Relaxed structures: Fd-3m YNi2(100) on F-43m ZnS(100)

5 cells of YNi2(100) on 8 of ZnS(100), with [031] along [001]; the film is strained by −4.3% and −4.3% in the plane and +4.5% along its normal. The learned potential PET-MAD placed the film on the substrate, for up to three pairs of terminations. DFT then relaxed up to 6 Å on each side of the interface, with the rest of the substrate held and the rest of the film rigid, and the same atoms of each slab alone.

The interface (70 Ni, 56 S, 35 Y and 56 Zn atoms), relaxed in r2SCAN+rVV10:
217
Lattice="7.595 7.595 0 -7.595 7.595 0 0 0 44.8" pbc="T T F"
Zn 1.893 1.901 7.049
Zn -1.904 5.698 7.049
Zn 5.691 5.698 7.049
Zn 1.893 9.496 7.049
S -0.214 1.901 7.249
S -4.012 5.699 7.249
S 0.205 5.699 7.245
S 3.583 5.699 7.249
S -3.593 9.496 7.245
S -0.214 9.496 7.249
S 4.002 9.496 7.245
S 0.205 13.294 7.245
Zn -0.002 0.001 8.636
Zn -3.799 3.799 8.636
Zn -0.002 3.801 8.635
Zn 3.796 3.799 8.636
Zn -3.8 7.598 8.635
Zn -0.002 7.596 8.636
Zn 3.795 7.598 8.635
Zn -0.002 11.396 8.635
S -1.901 3.815 9.988
S 1.896 3.783 9.986
S -5.698 7.613 9.988
S -1.901 7.58 9.986
S 1.897 7.613 9.988
S 5.694 7.58 9.986
S -1.901 11.41 9.988
S 1.896 11.378 9.986
Zn -1.898 1.899 11.326
Zn 1.899 1.901 11.347
Zn -5.696 5.696 11.326
Zn -1.898 5.698 11.347
Zn 1.899 5.696 11.326
Zn 5.697 5.698 11.347
Zn -1.898 9.494 11.326
Zn 1.899 9.496 11.347
S 0 1.899 12.669
S -3.797 5.696 12.669
S 0 5.696 12.669
S 3.798 5.696 12.669
S -3.798 9.494 12.669
S 0 9.494 12.669
S 3.798 9.494 12.669
S 0 13.291 12.669
Zn 0 0 14.012
Zn -3.798 3.798 14.012
Zn 0 3.798 14.012
Zn 3.798 3.798 14.012
Zn -3.798 7.595 14.012
Zn 0 7.595 14.012
Zn 3.798 7.595 14.012
Zn 0 11.393 14.012
S -1.899 3.797 15.355
S 1.899 3.797 15.355
S -5.696 7.595 15.355
S -1.899 7.595 15.355
S 1.899 7.595 15.355
S 5.696 7.595 15.355
S -1.899 11.393 15.355
S 1.899 11.393 15.355
Zn -1.899 1.899 16.697
Zn 1.899 1.899 16.697
Zn -5.696 5.696 16.697
Zn -1.899 5.696 16.697
Zn 1.899 5.696 16.697
Zn 5.696 5.696 16.697
Zn -1.899 9.494 16.697
Zn 1.899 9.494 16.697
S 0 1.899 18.04
S -3.797 5.696 18.04
S 0 5.696 18.04
S 3.798 5.696 18.04
S -3.798 9.494 18.04
S 0 9.494 18.04
S 3.798 9.494 18.04
S 0 13.291 18.04
Zn -3.774 3.803 19.371
Zn 0.021 3.79 19.385
Zn 3.794 3.8 19.398
Zn -3.731 7.595 19.389
Zn -0.054 7.599 19.383
Zn 3.801 7.599 19.363
Zn 7.575 7.597 19.368
Zn -0.026 11.386 19.368
S -1.878 3.816 20.718
S -5.681 7.574 20.658
S 1.88 7.62 20.674
S 5.681 7.615 20.711
S -1.899 11.385 20.729
S 1.896 11.37 20.651
S 1.898 3.796 20.767
S -1.885 7.619 20.81
Zn -1.889 1.922 22.039
Zn 5.676 5.7 22.038
Zn 1.865 5.8 22.031
Zn -5.606 9.39 22.021
Zn 1.869 9.497 22.021
Zn 1.863 13.262 21.97
Zn -1.814 5.68 22.127
Zn -1.87 9.552 22.191
S -3.849 5.393 23.274
S -0.001 13.579 23.324
S 0.045 2.083 23.405
S 3.753 5.497 23.366
S 3.798 9.326 23.428
S -3.786 9.379 23.537
S 0.104 9.838 23.459
S 0.028 5.836 23.555
Y 1.924 3.784 24.546
Zn 0.442 8.111 24.916
Zn -4.122 6.805 25.02
Y 2.685 11.218 25.128
Zn -1.964 2.44 25.189
Zn -0.87 12.523 25.183
Y 3.836 7.278 25.346
Y -7.284 7.857 25.392
Y -2.599 9.268 26.106
Y -1.091 5.696 26.184
Ni 1.266 7.085 26.836
Ni 2.328 2.482 27.002
Ni 1.562 4.795 27.047
Ni -3.735 5.545 27.016
Ni 6.186 6.324 27.041
Ni -4.742 7.8 26.98
Ni 5.468 8.535 27.04
Ni 0.054 9.262 26.99
Ni -3.02 3.32 27.054
Ni -0.725 11.47 27.169
Y 4.195 4.577 27.572
Y -0.257 2.762 27.664
Y 1.256 13.311 27.789
Y 2.658 9.031 27.942
Ni -2.129 4.733 28.79
Ni 0.081 5.387 28.828
Ni 4.598 7.09 28.816
Ni 6.955 7.732 28.846
Ni -6.042 8.508 28.831
Ni -3.766 9.408 28.775
Ni -1.589 10.1 28.823
Ni 2.366 6.305 28.851
Ni 0.789 10.784 28.89
Ni 3.114 11.603 28.864
Y -0.093 7.956 29.216
Y -3.741 6.806 29.38
Y 2 3.611 29.722
Y 5.061 9.706 29.738
Y -1.118 12.712 29.744
Ni 0.078 1.704 30.675
Ni -0.673 3.973 30.69
Ni 3.867 5.531 30.67
Ni -6.722 6.999 30.659
Ni 3.085 7.825 30.672
Ni 2.343 10.048 30.688
Ni -2.992 10.841 30.695
Ni 1.597 12.368 30.666
Ni -1.448 6.23 30.77
Ni -2.25 8.575 30.775
Y -3.398 4.437 31.532
Y 1.2 6 31.509
Y -4.877 8.855 31.546
Y -0.258 10.34 31.502
Y 5.769 7.412 31.593
Ni -1.45 2.472 32.535
Ni 0.828 3.231 32.532
Ni 3.107 3.991 32.535
Ni -5.248 6.269 32.532
Ni -2.969 7.029 32.535
Ni -0.691 7.788 32.532
Ni 1.588 8.548 32.535
Ni 3.866 9.307 32.532
Ni -2.21 12.345 32.532
Ni 0.069 13.105 32.535
Y 0.448 0.573 33.467
Y -1.071 5.13 33.467
Y 3.486 6.649 33.467
Y -2.59 9.687 33.467
Y 1.967 11.206 33.467
Ni 2.344 2.483 34.357
Ni -2.963 3.218 34.36
Ni 1.594 4.737 34.36
Ni -3.732 5.521 34.357
Ni 6.151 6.256 34.36
Ni 0.825 7.04 34.357
Ni -4.483 7.775 34.36
Ni 5.382 8.559 34.357
Ni 0.075 9.294 34.36
Ni -0.694 11.597 34.357
Y -0.31 2.853 35.374
Y 4.247 4.372 35.374
Y -1.829 7.41 35.374
Y 2.728 8.929 35.374
Y 1.209 13.486 35.374
Ni -2.236 4.744 36.139
Ni 0.096 5.519 36.142
Ni 2.321 6.263 36.139
Ni 4.653 7.039 36.142
Ni 6.878 7.782 36.139
Ni -5.98 8.557 36.142
Ni -3.755 9.301 36.139
Ni -1.423 10.076 36.142
Ni 0.802 10.82 36.139
Ni 3.134 11.595 36.142
Y 1.964 3.613 37.624
Y -4.112 6.651 37.624
Y 0.445 8.17 37.624
Y 5.002 9.689 37.624
Y -1.074 12.727 37.624
Ni 0.069 1.701 37.826
Ni -0.697 4.002 37.825
Ni 3.86 5.521 37.825
Ni -1.45 6.258 37.826
Ni -6.773 7.04 37.825
Ni 3.107 7.777 37.826
Ni -2.216 8.559 37.825
Ni 2.341 10.078 37.825
Ni -2.969 10.815 37.826
Ni 1.588 12.334 37.826

The strained slab of Fd-3m YNi2(100) alone (70 Ni and 35 Y atoms), relaxed in r2SCAN+rVV10:
105
Lattice="7.595 7.595 0 -7.595 7.595 0 0 0 25.92" pbc="T T F"
Y 1.97 3.62 6.45
Y 3.592 7.013 7.394
Y -7.249 7.827 7.39
Y 1.981 11.213 7.483
Y -1.237 5.72 7.915
Y -2.423 9.1 7.917
Ni 1.568 4.919 8.527
Ni 0.981 7.189 8.482
Ni -4.64 7.642 8.491
Ni -5.22 9.915 8.528
Ni -3.061 3.158 8.625
Ni -3.847 5.437 8.567
Ni 6.152 6.272 8.617
Ni 5.382 8.566 8.62
Ni 0.196 9.402 8.56
Ni -0.59 11.679 8.619
Y -0.275 2.843 9.211
Y 4.22 4.395 9.205
Y 2.662 8.952 9.703
Y 1.268 13.473 9.689
Ni -2.135 4.665 10.334
Ni -1.521 10.178 10.328
Ni 0.066 5.436 10.374
Ni 2.375 6.285 10.377
Ni 4.609 7.03 10.361
Ni 6.927 7.804 10.363
Ni -6.029 8.549 10.38
Ni -3.714 9.39 10.374
Ni 0.814 10.855 10.429
Ni 3.125 11.575 10.43
Y -0.098 8.008 10.848
Y -3.595 6.814 10.879
Y 1.975 3.619 11.266
Y 5.09 9.704 11.335
Y -1.148 12.728 11.338
Ni 0.09 1.712 12.237
Ni 3.853 5.528 12.236
Ni -0.661 3.983 12.252
Ni -6.749 7.021 12.271
Ni 3.1 7.815 12.273
Ni 2.341 10.063 12.291
Ni -2.989 10.851 12.252
Ni 1.604 12.369 12.289
Ni -1.425 6.228 12.353
Ni -2.234 8.604 12.353
Y -3.395 4.454 13.101
Y 1.212 5.998 13.083
Y -4.867 8.845 13.092
Y -0.254 10.372 13.093
Y 5.769 7.419 13.178
Ni -1.446 2.482 14.11
Ni 0.832 3.241 14.108
Ni 3.111 4 14.11
Ni -5.244 6.279 14.108
Ni -2.965 7.039 14.11
Ni -0.686 7.798 14.108
Ni 1.593 8.557 14.11
Ni 3.87 9.317 14.108
Ni -2.205 12.355 14.108
Ni 0.074 13.115 14.11
Y 0.453 0.582 15.043
Y -1.066 5.139 15.043
Y 3.491 6.658 15.043
Y -2.585 9.696 15.043
Y 1.972 11.215 15.043
Ni 2.349 2.492 15.932
Ni -2.959 3.227 15.936
Ni 1.598 4.746 15.936
Ni -3.727 5.53 15.932
Ni 6.155 6.265 15.936
Ni 0.83 7.049 15.932
Ni -4.478 7.784 15.936
Ni 5.387 8.568 15.932
Ni 0.079 9.303 15.936
Ni -0.689 11.606 15.932
Y -0.305 2.862 16.949
Y 4.252 4.381 16.949
Y -1.824 7.419 16.949
Y 2.733 8.938 16.949
Y 1.214 13.495 16.949
Ni -2.231 4.753 17.714
Ni 0.1 5.529 17.717
Ni 2.326 6.272 17.714
Ni 4.657 7.048 17.717
Ni 6.883 7.791 17.714
Ni -5.976 8.567 17.717
Ni -3.75 9.31 17.714
Ni -1.419 10.086 17.717
Ni 0.807 10.829 17.714
Ni 3.138 11.605 17.717
Y 1.969 3.622 19.2
Y -4.107 6.66 19.2
Y 0.45 8.179 19.2
Y 5.007 9.698 19.2
Y -1.069 12.736 19.2
Ni 0.074 1.71 19.402
Ni -0.692 4.011 19.4
Ni 3.865 5.53 19.4
Ni -1.445 6.267 19.402
Ni -6.768 7.049 19.4
Ni 3.112 7.786 19.402
Ni -2.211 8.568 19.4
Ni 2.346 10.087 19.4
Ni -2.964 10.824 19.402
Ni 1.593 12.343 19.402

The interface (70 Ni, 56 S, 35 Y and 56 Zn atoms), relaxed in r2SCAN+rVV10:
217
Lattice="7.595 7.595 0 -7.595 7.595 0 0 0 44.8" pbc="T T F"
S -0.005 1.899 6.589
S -3.802 5.696 6.589
S 3.793 5.696 6.589
S -0.005 9.494 6.589
Zn -0.004 0.452 8.198
Zn -0.002 3.349 8.197
Zn -3.801 4.25 8.198
Zn 3.794 4.25 8.198
Zn -3.8 7.146 8.197
Zn 3.795 7.146 8.197
Zn -0.004 8.047 8.198
Zn -0.002 10.944 8.197
S -1.901 3.8 9.46
S 1.893 3.801 9.462
S -5.699 7.598 9.46
S -1.905 7.598 9.462
S 1.896 7.598 9.46
S 5.69 7.598 9.462
S -1.902 11.396 9.46
S 1.893 11.396 9.462
Zn -1.876 5.699 10.814
Zn 1.87 5.699 10.816
Zn -5.673 9.497 10.814
Zn -1.927 9.497 10.816
Zn 1.922 9.497 10.814
Zn 5.668 9.497 10.816
Zn -1.876 13.294 10.814
Zn 1.87 13.294 10.816
S -0.003 1.899 12.142
S -3.8 5.696 12.142
S 3.795 5.696 12.142
S -0.003 9.494 12.142
S -0.003 5.697 12.171
S -3.8 9.494 12.171
S 3.795 9.494 12.171
S -0.003 13.292 12.171
Zn 0 0 13.497
Zn -3.798 3.798 13.497
Zn 0 3.798 13.497
Zn 3.798 3.798 13.497
Zn -3.798 7.595 13.497
Zn 0 7.595 13.497
Zn 3.798 7.595 13.497
Zn 0 11.393 13.497
S -1.899 3.797 14.84
S 1.899 3.797 14.84
S -5.696 7.595 14.84
S -1.899 7.595 14.84
S 1.899 7.595 14.84
S 5.696 7.595 14.84
S -1.899 11.393 14.84
S 1.899 11.393 14.84
Zn -1.899 1.899 16.182
Zn 1.899 1.899 16.182
Zn -5.696 5.696 16.182
Zn -1.899 5.696 16.182
Zn 1.899 5.696 16.182
Zn 5.696 5.696 16.182
Zn -1.899 9.494 16.182
Zn 1.899 9.494 16.182
S 0 1.899 17.525
S -3.797 5.696 17.525
S 0 5.696 17.525
S 3.798 5.696 17.525
S -3.798 9.494 17.525
S 0 9.494 17.525
S 3.798 9.494 17.525
S 0 13.291 17.525
Zn 0 0 18.868
Zn -3.798 3.798 18.868
Zn 0 3.798 18.868
Zn 3.798 3.798 18.868
Zn -3.798 7.595 18.868
Zn 0 7.595 18.868
Zn 3.798 7.595 18.868
Zn 0 11.393 18.868
S 1.889 3.808 20.239
S -1.895 3.887 20.209
S -5.693 7.567 20.205
S -1.902 7.631 20.231
S 1.895 7.581 20.196
S 5.704 7.586 20.21
S -1.894 11.336 20.187
S 1.906 11.406 20.196
Zn -1.894 1.958 21.464
Zn -5.724 9.448 21.528
Zn 1.797 9.478 21.522
Zn -1.827 13.214 21.474
Zn -5.604 5.692 21.566
Zn 1.765 5.735 21.584
Zn -1.859 5.784 21.627
Zn -1.799 9.502 21.658
S 3.85 5.653 22.835
S 3.762 9.532 22.768
S -0.045 1.959 22.871
S -3.814 9.396 22.869
S 0.03 13.251 22.905
S -0.02 5.899 23.042
S 0.07 9.721 22.964
S -3.742 5.608 23.07
Zn 2.882 3.757 23.717
Zn 4.446 7.671 23.881
Zn 6.997 7.582 24.059
Y -0.875 3.833 24.681
Y 1.91 12.759 24.797
Zn 3.745 10.274 25.041
Y 0.1 8.183 25.106
Y -4.07 9.006 25.556
Zn -2.942 6.241 25.713
S -6.415 7.537 25.737
Zn 1.825 3.81 25.812
Y 4.633 5.351 25.834
S 2.751 7.46 25.853
S -1.593 10.461 25.945
Zn 5.664 8.588 25.954
S -0.466 5.886 26.345
Zn 1.647 11.147 27.192
Ni 1.128 13.745 27.525
Ni 0.244 4.007 27.572
Ni -4.258 5.456 27.585
Ni 6.351 6.939 27.65
Ni 4.132 7.657 27.625
Ni 1.886 8.732 27.557
Ni -0.343 9.471 27.617
Ni -1.882 4.885 27.724
Ni 2.69 3.303 27.833
Ni -2.775 10.111 27.751
Y 4.306 10.367 27.816
Y 0.645 1.414 27.939
Y 1.899 6.021 28.061
Y -2.221 7.456 28.174
Y -0.855 12.009 28.299
Ni 4.845 6.253 29.435
Ni -4.987 7.069 29.399
Ni 0.319 7.878 29.444
Ni 5.698 8.545 29.42
Ni 1.15 10.136 29.43
Ni 1.812 12.365 29.403
Ni -1.141 3.228 29.502
Ni -4.227 9.266 29.454
Ni -3.467 11.645 29.522
Ni -0.428 5.542 29.569
Y 1.474 3.617 30.244
Y -3.159 5.089 30.177
Y 3.015 8.273 30.158
Y 0 14.335 30.244
Y -1.568 9.709 30.315
Ni -0.404 1.737 31.282
Ni 3.363 5.576 31.281
Ni 1.129 6.337 31.265
Ni -1.195 7.076 31.275
Ni -3.449 7.792 31.266
Ni -5.734 8.587 31.277
Ni 4.892 10.09 31.276
Ni 2.621 10.866 31.297
Ni 0.325 11.638 31.259
Ni -1.919 12.405 31.293
Y -0.812 4.425 32.161
Y -5.346 5.933 32.165
Y 5.265 7.451 32.156
Y 0.75 8.964 32.174
Y -3.847 10.492 32.182
Ni 1.104 2.513 33.13
Ni -3.453 4.032 33.13
Ni 1.863 4.792 33.132
Ni -2.693 6.311 33.132
Ni 2.623 7.07 33.13
Ni -7.25 7.83 33.132
Ni -1.934 8.589 33.13
Ni 3.382 9.349 33.132
Ni -1.175 10.868 33.132
Ni -0.415 13.146 33.13
Y -1.555 2.133 34.065
Y 4.521 5.171 34.065
Y -0.036 6.69 34.065
Y -4.593 8.209 34.065
Y 1.483 11.247 34.065
Ni 2.609 3.279 34.957
Ni 0.355 4.029 34.954
Ni -1.948 4.798 34.957
Ni -4.202 5.548 34.954
Ni 6.431 7.067 34.954
Ni 4.128 7.836 34.957
Ni 1.874 8.586 34.954
Ni -0.429 9.355 34.957
Ni -2.683 10.105 34.954
Ni 1.09 13.912 34.957
Y 0.725 1.376 35.971
Y 2.244 5.933 35.971
Y -2.313 7.452 35.971
Y 3.763 10.49 35.971
Y -0.794 12.009 35.971
Ni -1.165 3.3 36.739
Ni -0.422 5.525 36.736
Ni 4.911 6.338 36.739
Ni -4.979 7.044 36.736
Ni 0.354 7.857 36.739
Ni 5.654 8.563 36.736
Ni -4.203 9.376 36.739
Ni 1.097 10.082 36.736
Ni -3.46 11.601 36.736
Ni 1.873 12.414 36.739
Y 1.485 3.649 38.221
Y -3.072 5.168 38.221
Y 3.004 8.206 38.221
Y -1.553 9.725 38.221
Y -0.034 14.282 38.221
Ni -0.427 1.755 38.423
Ni 3.393 5.545 38.422
Ni 1.092 6.312 38.423
Ni -1.164 7.064 38.422
Ni -3.465 7.831 38.423
Ni -5.721 8.583 38.422
Ni 4.912 10.102 38.422
Ni 2.611 10.869 38.423
Ni 0.355 11.621 38.422
Ni -1.946 12.388 38.423

The interface (70 Ni, 56 S, 35 Y and 56 Zn atoms), relaxed in r2SCAN+rVV10:
217
Lattice="7.595 7.595 0 -7.595 7.595 0 0 0 44.8" pbc="T T F"
Zn 1.893 1.901 7.146
Zn -1.904 5.698 7.146
Zn 5.691 5.698 7.146
Zn 1.893 9.496 7.146
S -0.214 1.901 7.346
S -4.012 5.699 7.346
S 0.205 5.699 7.342
S 3.583 5.699 7.346
S -3.593 9.496 7.342
S -0.214 9.496 7.346
S 4.002 9.496 7.342
S 0.205 13.294 7.342
Zn -0.002 0.001 8.732
Zn -3.799 3.799 8.732
Zn -0.002 3.801 8.732
Zn 3.796 3.799 8.732
Zn -3.8 7.598 8.732
Zn -0.002 7.596 8.732
Zn 3.795 7.598 8.732
Zn -0.002 11.396 8.732
S -1.901 3.815 10.085
S 1.896 3.783 10.083
S -5.698 7.613 10.085
S -1.901 7.58 10.083
S 1.897 7.613 10.085
S 5.694 7.58 10.083
S -1.901 11.41 10.085
S 1.896 11.378 10.083
Zn -1.898 1.899 11.423
Zn 1.899 1.901 11.444
Zn -5.696 5.696 11.423
Zn -1.898 5.698 11.444
Zn 1.899 5.696 11.423
Zn 5.697 5.698 11.444
Zn -1.898 9.494 11.423
Zn 1.899 9.496 11.444
S 0 1.899 12.766
S -3.797 5.696 12.766
S 0 5.696 12.766
S 3.798 5.696 12.766
S -3.798 9.494 12.766
S 0 9.494 12.766
S 3.798 9.494 12.766
S 0 13.291 12.766
Zn 0 0 14.109
Zn -3.798 3.798 14.109
Zn 0 3.798 14.109
Zn 3.798 3.798 14.109
Zn -3.798 7.595 14.109
Zn 0 7.595 14.109
Zn 3.798 7.595 14.109
Zn 0 11.393 14.109
S -1.899 3.797 15.452
S 1.899 3.797 15.452
S -5.696 7.595 15.452
S -1.899 7.595 15.452
S 1.899 7.595 15.452
S 5.696 7.595 15.452
S -1.899 11.393 15.452
S 1.899 11.393 15.452
Zn -1.899 1.899 16.794
Zn 1.899 1.899 16.794
Zn -5.696 5.696 16.794
Zn -1.899 5.696 16.794
Zn 1.899 5.696 16.794
Zn 5.696 5.696 16.794
Zn -1.899 9.494 16.794
Zn 1.899 9.494 16.794
S 0 1.899 18.137
S -3.797 5.696 18.137
S 0 5.696 18.137
S 3.798 5.696 18.137
S -3.798 9.494 18.137
S 0 9.494 18.137
S 3.798 9.494 18.137
S 0 13.291 18.137
Zn 0.008 3.798 19.479
Zn -3.776 7.604 19.455
Zn 0.034 7.597 19.479
Zn 3.785 7.6 19.47
Zn 7.555 7.6 19.489
Zn -3.77 11.388 19.488
Zn 0.008 11.388 19.472
Zn 3.797 11.383 19.455
S -1.912 3.786 20.778
S 1.91 3.874 20.849
S -5.679 7.553 20.79
S -1.882 7.604 20.767
S 5.651 7.621 20.821
S 1.918 7.696 20.849
S 1.912 11.252 20.807
S -1.869 11.359 20.823
Zn 2.01 13.126 22.049
Zn 1.881 1.905 22.062
Zn -1.901 5.696 22.074
Zn -1.852 13.284 22.123
Zn 1.994 5.866 22.213
Zn -1.773 9.46 22.168
Zn 5.47 9.526 22.173
Zn 1.867 9.486 22.397
S 0.101 13.268 23.338
S -0.155 1.869 23.382
S -0.056 5.938 23.437
S -3.735 9.373 23.404
S -3.688 5.557 23.551
S 3.932 5.782 23.554
Zn 0.92 3.894 23.846
Zn -5.141 7.425 23.847
S -0.053 9.25 23.769
S 3.743 9.796 23.768
Ni 0.051 7.504 25.248
Y 3.684 3.719 25.324
Ni 3.49 11.489 25.304
Zn 0.848 12.139 25.338
Zn 2.523 6.756 25.443
Y 7.395 7.499 25.363
Ni 4.85 6.654 25.628
Y -2.69 7.555 25.571
Ni 4.365 8.95 25.648
Ni -0.938 9.947 25.635
Ni 0.659 5.302 25.736
Y -1.419 3.505 25.809
Ni -4.913 6.041 25.794
Ni -1.48 12.232 25.8
Ni 1.253 2.907 25.894
Ni -5.361 8.415 25.918
Y 1.739 9.489 26.056
Ni -3.19 5.25 27.395
Ni -0.992 6.023 27.391
Ni 1.308 6.912 27.496
Ni 3.562 7.596 27.54
Ni 5.866 8.353 27.456
Ni -2.441 10.521 27.478
Ni -0.138 11.313 27.532
Ni 2.094 12.001 27.457
Ni 0.511 1.527 27.593
Ni -4.684 9.8 27.621
Y 1.139 4.242 28.12
Y 5.488 5.662 28.073
Y -5.25 7.097 28.138
Y -0.664 8.63 28.11
Y 4.04 10.249 28.174
Ni -1.667 4.514 29.228
Ni -2.503 6.789 29.25
Ni -0.965 2.257 29.291
Ni 3.659 3.784 29.348
Ni 7.367 7.524 29.331
Ni 2.064 8.348 29.318
Ni -3.224 9.057 29.331
Ni 1.351 10.561 29.311
Ni 0.572 12.838 29.347
Ni 2.852 6.078 29.367
Y -4.343 4.895 30.148
Y 0.163 6.421 30.145
Y -1.317 10.969 30.143
Y 1.699 1.864 30.161
Y 4.749 7.93 30.157
Ni -2.467 2.998 31.143
Ni -0.189 3.757 31.14
Ni 2.09 4.517 31.143
Ni 4.368 5.276 31.14
Ni -6.265 6.795 31.14
Ni -3.986 7.555 31.143
Ni -1.708 8.314 31.14
Ni 0.571 9.074 31.143
Ni 2.849 9.833 31.14
Ni -0.948 13.631 31.143
Y -0.568 1.098 32.07
Y -2.087 5.655 32.07
Y 2.47 7.174 32.07
Y -3.606 10.212 32.07
Y 0.951 11.731 32.07
Ni 1.333 2.994 32.985
Ni 0.572 5.275 32.985
Ni -4.743 6.032 32.985
Ni 5.129 6.794 32.985
Ni -0.186 7.551 32.985
Ni -5.504 8.313 32.985
Ni 4.371 9.07 32.985
Ni -0.947 9.832 32.985
Ni 3.61 11.351 32.985
Ni -1.705 12.108 32.985
Y -1.327 3.378 33.88
Y 3.231 4.897 33.88
Y -2.845 7.935 33.88
Y 1.712 9.454 33.88
Y 0.193 14.011 33.88
Ni 0.582 1.48 34.862
Ni -3.235 5.272 34.859
Ni -0.937 6.037 34.862
Ni 1.322 6.791 34.859
Ni 3.62 7.556 34.862
Ni 5.879 8.31 34.859
Ni -4.754 9.829 34.859
Ni -2.456 10.594 34.862
Ni -0.197 11.348 34.859
Ni 2.101 12.113 34.862
Y 0.95 4.138 35.709
Y 5.507 5.657 35.709
Y -5.126 7.176 35.709
Y -0.569 8.696 35.709
Y 3.988 10.214 35.709
Ni -0.949 2.247 36.61
Ni 3.608 3.766 36.61
Ni -1.704 4.503 36.615
Ni 2.853 6.022 36.615
Ni -2.468 6.804 36.61
Ni 7.41 7.541 36.615
Ni 2.089 8.323 36.61
Ni -3.223 9.06 36.615
Ni 1.334 10.579 36.615
Ni 0.57 12.88 36.61
Y 1.712 1.862 37.747
Y -4.364 4.9 37.747
Y 0.193 6.419 37.747
Y 4.75 7.938 37.747
Y -1.326 10.976 37.747

The strained slab of Fd-3m YNi2(100) alone (70 Ni and 35 Y atoms), relaxed in r2SCAN+rVV10:
105
Lattice="7.595 7.595 0 -7.595 7.595 0 0 0 25.6" pbc="T T F"
Ni 1.351 2.963 6.82
Ni 0.579 5.291 6.82
Ni -4.725 6.001 6.82
Ni 5.135 6.81 6.82
Ni -0.168 7.52 6.82
Ni -5.497 8.329 6.82
Ni 4.389 9.039 6.82
Ni -0.941 9.848 6.82
Ni 3.616 11.367 6.82
Ni -1.687 12.077 6.82
Y -1.314 3.368 6.945
Y 3.243 4.886 6.943
Y -2.833 7.924 6.944
Y 1.724 9.444 6.943
Y 0.205 14.001 6.944
Ni 0.557 1.459 8.491
Ni -3.184 5.276 8.491
Ni -0.962 6.016 8.491
Ni 1.373 6.795 8.491
Ni 3.595 7.535 8.491
Ni 5.929 8.314 8.491
Ni -4.703 9.833 8.491
Ni -2.481 10.572 8.491
Ni -0.146 11.352 8.491
Ni 2.076 12.092 8.491
Y 0.965 4.127 9.254
Y 5.521 5.646 9.254
Y -5.111 7.165 9.254
Y -0.554 8.684 9.254
Y 4.002 10.203 9.254
Ni -0.933 2.226 10.297
Ni 3.624 3.744 10.298
Ni -1.695 4.509 10.297
Ni 2.862 6.028 10.298
Ni -2.452 6.783 10.297
Ni 7.419 7.547 10.298
Ni 2.105 8.302 10.298
Ni -3.213 9.066 10.298
Ni 1.343 10.585 10.298
Ni 0.586 12.859 10.298
Y 1.724 1.849 11.205
Y -4.351 4.887 11.205
Y 0.205 6.405 11.205
Y 4.763 7.925 11.205
Y -1.313 10.963 11.205
Ni -2.453 2.988 12.147
Ni -0.175 3.747 12.144
Ni 2.104 4.507 12.147
Ni 4.382 5.266 12.144
Ni -6.251 6.785 12.144
Ni -3.972 7.545 12.147
Ni -1.694 8.304 12.144
Ni 0.585 9.064 12.147
Ni 2.863 9.823 12.144
Ni -0.934 13.621 12.147
Y -0.553 1.089 13.073
Y -2.072 5.646 13.073
Y 2.485 7.165 13.073
Y -3.592 10.203 13.073
Y 0.966 11.722 13.073
Ni 1.347 2.985 13.989
Ni 0.587 5.266 13.989
Ni -4.729 6.023 13.989
Ni 5.144 6.785 13.989
Ni -0.172 7.542 13.989
Ni -5.49 8.304 13.989
Ni 4.385 9.061 13.989
Ni -0.933 9.823 13.989
Ni 3.625 11.342 13.989
Ni -1.691 12.099 13.989
Y -1.312 3.368 14.884
Y 3.245 4.887 14.884
Y -2.831 7.925 14.884
Y 1.726 9.444 14.884
Y 0.207 14.001 14.884
Ni 0.596 1.471 15.865
Ni -3.22 5.263 15.863
Ni -0.923 6.027 15.865
Ni 1.337 6.782 15.863
Ni 3.634 7.546 15.865
Ni 5.894 8.301 15.863
Ni -4.739 9.82 15.863
Ni -2.442 10.585 15.865
Ni -0.182 11.339 15.863
Ni 2.115 12.104 15.865
Y 0.964 4.129 16.713
Y 5.521 5.648 16.713
Y -5.112 7.167 16.713
Y -0.555 8.686 16.713
Y 4.002 10.205 16.713
Ni -0.935 2.237 17.613
Ni 3.622 3.757 17.613
Ni -1.69 4.493 17.619
Ni 2.867 6.012 17.619
Ni -2.454 6.795 17.613
Ni 7.424 7.531 17.619
Ni 2.103 8.313 17.613
Ni -3.209 9.05 17.619
Ni 1.348 10.569 17.619
Ni 0.584 12.87 17.613
Y 1.726 1.852 18.751
Y -4.35 4.89 18.751
Y 0.207 6.409 18.751
Y 4.764 7.928 18.751
Y -1.312 10.966 18.751
